Relaxed structures: P63/mmc C(0001) on P63mc GaN(0001)A

7 cells of C(0001) on 4 of GaN(0001)A, with [1-540] along [11-20]; the film is strained by −2.1% and −2.1% in the plane and +0.0% along its normal. The learned potential PET-MAD placed the film on the substrate, for up to three pairs of terminations. DFT then relaxed up to 6 Å on each side of the interface, with the rest of the substrate held and the rest of the film rigid, and the same atoms of each slab alone.

The strained slab of P63/mmc C(0001) alone (56 C atoms), relaxed in r2SCAN+rVV10:
56
Lattice="6.3647 0 0 -3.1824 5.512 0 0 0 24" pbc="T T F"
C 4.287 0.387 6.983
C 2.921 0.647 6.984
C 0.194 1.177 6.985
C 5.194 1.438 6.985
C 2.471 1.959 6.987
C 1.106 2.225 6.98
C 4.741 2.75 6.983
C 3.375 3.012 6.984
C 0.651 3.537 6.984
C -0.715 3.799 6.986
C 2.925 4.325 6.983
C 1.56 4.587 6.985
C -1.169 5.109 6.983
C -2.533 5.377 6.983
C 5.7 0.145 10.357
C 2.975 0.668 10.356
C 1.609 0.934 10.357
C 5.247 1.456 10.355
C 3.88 1.719 10.357
C 1.154 2.245 10.355
C -0.212 2.509 10.357
C 3.429 3.03 10.355
C 2.062 3.294 10.357
C -0.666 3.82 10.355
C -2.032 4.083 10.357
C 1.61 4.606 10.356
C 0.242 4.868 10.357
C -2.481 5.396 10.356
C 5.73 0.14 13.736
C 4.366 0.403 13.735
C 1.638 0.927 13.736
C 0.274 1.19 13.735
C 3.911 1.715 13.736
C 2.547 1.977 13.735
C -0.18 2.502 13.736
C -1.544 2.765 13.735
C 2.093 3.29 13.736
C 0.729 3.552 13.735
C -1.999 4.077 13.736
C 3.002 4.34 13.735
C 0.274 4.865 13.736
C -1.09 5.127 13.735
C 5.707 0.139 17.26
C 2.979 0.664 17.26
C 1.616 0.926 17.26
C 5.253 1.452 17.26
C 3.889 1.714 17.26
C 1.161 2.239 17.26
C -0.203 2.501 17.26
C 3.434 3.026 17.26
C 2.07 3.289 17.26
C -0.658 3.814 17.26
C -2.021 4.076 17.26
C 1.616 4.601 17.26
C 0.252 4.863 17.26
C -2.476 5.389 17.26

The interface (56 C, 36 Ga and 36 N atoms), relaxed in r2SCAN+rVV10:
128
Lattice="6.3647 0 0 -3.1824 5.512 0 0 0 50.4" pbc="T T F"
Ga 3.207 3.675 7.027
N 3.183 3.672 8.959
N 1.587 0.918 9.107
N 4.774 0.918 9.106
N -0.002 3.671 9.107
Ga -0.001 1.836 9.5
Ga 1.565 4.607 9.549
Ga 3.182 1.805 9.551
Ga -1.565 4.608 9.553
N 0.001 1.837 11.564
N 3.183 1.847 11.56
N -1.599 4.588 11.56
N 1.6 4.588 11.559
Ga 1.589 0.92 12.132
Ga 4.778 0.92 12.132
Ga 0.001 3.671 12.132
Ga 3.183 3.675 12.156
N 1.591 0.919 14.116
N 4.774 0.919 14.116
N 0 3.675 14.116
N 3.182 3.675 14.116
Ga 0 1.837 14.755
Ga 3.182 1.837 14.755
Ga -1.591 4.593 14.755
Ga 1.591 4.593 14.755
N 0 1.837 16.707
N 3.182 1.837 16.707
N -1.591 4.593 16.707
N 1.591 4.593 16.707
Ga 1.591 0.919 17.346
Ga 4.774 0.919 17.346
Ga 0 3.675 17.346
Ga 3.182 3.675 17.346
N 1.591 0.919 19.299
N 4.774 0.919 19.299
N 0 3.675 19.299
N 3.182 3.675 19.299
Ga 0 1.837 19.938
Ga 3.182 1.837 19.938
Ga -1.591 4.593 19.938
Ga 1.591 4.593 19.938
N 0 1.837 21.89
N 3.182 1.837 21.89
N -1.591 4.593 21.89
N 1.591 4.593 21.89
Ga 1.591 0.919 22.529
Ga 4.774 0.919 22.529
Ga 0 3.675 22.529
Ga 3.182 3.675 22.529
N 1.591 0.919 24.481
N 4.774 0.919 24.481
N 0 3.675 24.481
N 3.182 3.675 24.481
Ga 0 1.837 25.12
Ga 3.182 1.837 25.12
Ga -1.591 4.593 25.12
Ga 1.591 4.593 25.12
N -0.005 1.831 27.081
N 3.185 1.831 27.084
N -1.591 4.584 27.084
N 1.589 4.587 27.052
Ga 1.589 0.913 27.627
Ga 4.774 0.874 27.743
Ga 0.032 3.682 27.741
Ga 3.148 3.687 27.747
N 1.591 0.906 29.685
N 4.77 0.892 29.685
N 0.015 3.667 29.683
N 3.168 3.676 29.69
Ga -0.043 1.846 29.981
Ga 3.222 1.854 29.971
Ga -1.587 4.529 29.97
C -0.031 1.981 32.949
C 1.787 0.406 32.972
C 0.421 0.665 32.964
C 4.061 1.192 32.97
C 2.697 1.457 32.968
C 4.968 2.243 32.968
C 2.242 2.771 32.971
C 0.878 3.032 32.958
C -1.852 3.558 32.978
C 3.148 3.82 32.982
C 0.426 4.344 32.961
C -0.939 4.606 32.965
C 2.694 5.13 32.97
C 1.333 5.392 32.963
C 3.267 0.075 36.299
C 0.54 0.599 36.3
C 5.539 0.861 36.299
C 2.816 1.387 36.3
C 1.449 1.649 36.299
C 5.088 2.175 36.3
C 3.723 2.438 36.3
C 0.996 2.962 36.3
C -0.37 3.224 36.3
C 3.268 3.749 36.3
C 1.903 4.011 36.3
C -0.822 4.537 36.3
C -2.188 4.799 36.3
C 1.45 5.322 36.3
C 1.814 0.293 39.605
C 0.45 0.555 39.605
C 4.087 1.08 39.605
C 2.724 1.343 39.605
C -0.004 1.868 39.605
C 4.997 2.13 39.605
C 2.269 2.655 39.605
C 0.905 2.917 39.605
C -1.823 3.442 39.605
C 3.178 3.705 39.605
C 0.45 4.23 39.605
C -0.913 4.492 39.605
C 2.723 5.017 39.605
C 1.36 5.28 39.605
C 3.168 0.01 43.129
C 0.44 0.535 43.13
C 5.441 0.798 43.129
C 2.713 1.323 43.13
C 1.349 1.585 43.129
C 4.986 2.11 43.13
C 3.622 2.373 43.129
C 0.895 2.897 43.13
C -0.469 3.16 43.129
C 3.168 3.685 43.13
C 1.804 3.948 43.129
C -0.924 4.472 43.13
C -2.288 4.735 43.129
C 1.349 5.26 43.13

The slab of P63mc GaN(0001)A alone (36 Ga and 36 N atoms), relaxed in r2SCAN+rVV10:
72
Lattice="6.3647 0 0 -3.1824 5.512 0 0 0 36" pbc="T T F"
Ga 3.207 3.675 6.528
N 3.183 3.672 8.46
N 1.587 0.918 8.607
N 4.774 0.918 8.606
N -0.002 3.671 8.608
Ga -0.001 1.836 9
Ga 1.565 4.607 9.05
Ga 3.182 1.805 9.052
Ga -1.565 4.608 9.053
N 0.001 1.837 11.065
N 3.183 1.847 11.06
N -1.599 4.588 11.061
N 1.6 4.588 11.06
Ga 1.589 0.92 11.633
Ga 4.778 0.92 11.632
Ga 0.001 3.671 11.633
Ga 3.183 3.675 11.657
N 1.591 0.919 13.616
N 4.774 0.919 13.616
N 0 3.675 13.616
N 3.182 3.675 13.616
Ga 0 1.837 14.255
Ga 3.182 1.837 14.255
Ga -1.591 4.593 14.255
Ga 1.591 4.593 14.255
N 0 1.837 16.208
N 3.182 1.837 16.208
N -1.591 4.593 16.208
N 1.591 4.593 16.208
Ga 1.591 0.919 16.847
Ga 4.774 0.919 16.847
Ga 0 3.675 16.847
Ga 3.182 3.675 16.847
N 1.591 0.919 18.799
N 4.774 0.919 18.799
N 0 3.675 18.799
N 3.182 3.675 18.799
Ga 0 1.837 19.438
Ga 3.182 1.837 19.438
Ga -1.591 4.593 19.438
Ga 1.591 4.593 19.438
N 0 1.837 21.39
N 3.182 1.837 21.39
N -1.591 4.593 21.39
N 1.591 4.593 21.39
Ga 1.591 0.919 22.029
Ga 4.774 0.919 22.029
Ga 0 3.675 22.029
Ga 3.182 3.675 22.029
N 1.591 0.919 23.982
N 4.774 0.919 23.982
N 0 3.675 23.982
N 3.182 3.675 23.982
Ga 0 1.837 24.621
Ga 3.182 1.837 24.621
Ga -1.591 4.593 24.621
Ga 1.591 4.593 24.621
N -0.005 1.84 26.584
N 3.186 1.84 26.584
N -1.592 4.588 26.584
N 1.59 4.593 26.553
Ga 1.591 0.918 27.126
Ga 4.772 0.88 27.246
Ga 0.033 3.694 27.247
Ga 3.147 3.694 27.248
N 1.59 0.918 29.197
N 4.772 0.903 29.189
N 0.012 3.683 29.189
N 3.163 3.685 29.189
Ga -0.047 1.863 29.458
Ga 3.227 1.867 29.457
Ga -1.595 4.538 29.457
